Crystal record: LuScCl4Br2 (C2)

LuScCl4Br2 was modelled from ScCl2Br (C2/m; itself a constructed crystal) by replacing 50% of the Sc by Lu in an ordered pattern.

The geometry is from r2SCAN+D3(BJ) (VASP, 500 eV cutoff) under symmetry constraints. Single-point runs followed with the hybrid HSE06+D3(BJ) (VASP). Values from rev-vdW-DF2 (VASP) follow a separate relaxation.

Computing times, on virtual CPUs of a shared Intel Xeon server
Method | k-points | One run
r2SCAN+D3(BJ) (VASP) | 5×5×4 | not given
rev-vdW-DF2 (VASP) | 5×5×4 | not given
SCAN (GPAW) | 5×5×4 | 8.5 min on 4 CPUs
TASK (GPAW) | 5×5×4 | 4.4 min on 2 CPUs
Hartree-Fock (VASP) | 3×3×2 | not given
HSE06+D3(BJ) (VASP) | 3×3×2 | not given
HSE06+BSE (VASP) | 4×4×4 | not given
One run is the wall time to compute the 8-atom cell from scratch, at fixed geometry with those k-points, plus any analysis of its bands, orbitals and charges, which differs between methods. The time of a method with +BSE in its name includes its semilocal bands and screening, but not the run whose gap it borrows.

The formation energy's elemental references include the Br2 molecule.

Monoclinic, C2 (No. 5), with a = 6.508 Å, b = 11.652 Å, c = 6.365 Å, β = 108.5°
Cl 4c (0.244, 0.6839, 0.237), 4c (0.259, 0.3212, 0.236)
Lu 2a (0, 0.1678, 0)
Sc 2a (0, 0.8319, 0)
Br 4c (0.231, 0.9950, 0.259)

Lu has 2 Br at 2.73 and 4 Cl at 2.59 Å; Sc has 2 Br at 2.65 and 4 Cl at 2.49 to 2.50 Å.

Property | r2SCAN+D3(BJ) | HSE06+D3(BJ) | rev-vdW-DF2
Band gap (eV) | 3.88 | 4.85 | 3.33
Formation energy (eV/atom) | −2.440 | n/a | −2.256
Volume per atom (Å³) | 28.61 | n/a | 28.48
Bulk modulus (GPa) | 16 | n/a | 16
Harmonic-mean electron mass (m_e) | 1.729 | n/a | n/a
Harmonic-mean hole mass (m_e) | 1.08 | n/a | n/a

In r2SCAN+D3(BJ) the gap is indirect; the valence edge is mainly Br p and Cl p; the conduction edge is mainly Sc d. Hartree-Fock typically makes a semiconductor's gap 5.9 eV too wide. Hartree-Fock in the program VASP disagrees on the band gap, giving 12.50 eV. LDA in the program GPAW disagrees on the volume per atom, giving 26.38 Å³.

At 0 K, rev-vdW-DF2 finds no imaginary vibration at the zone centre.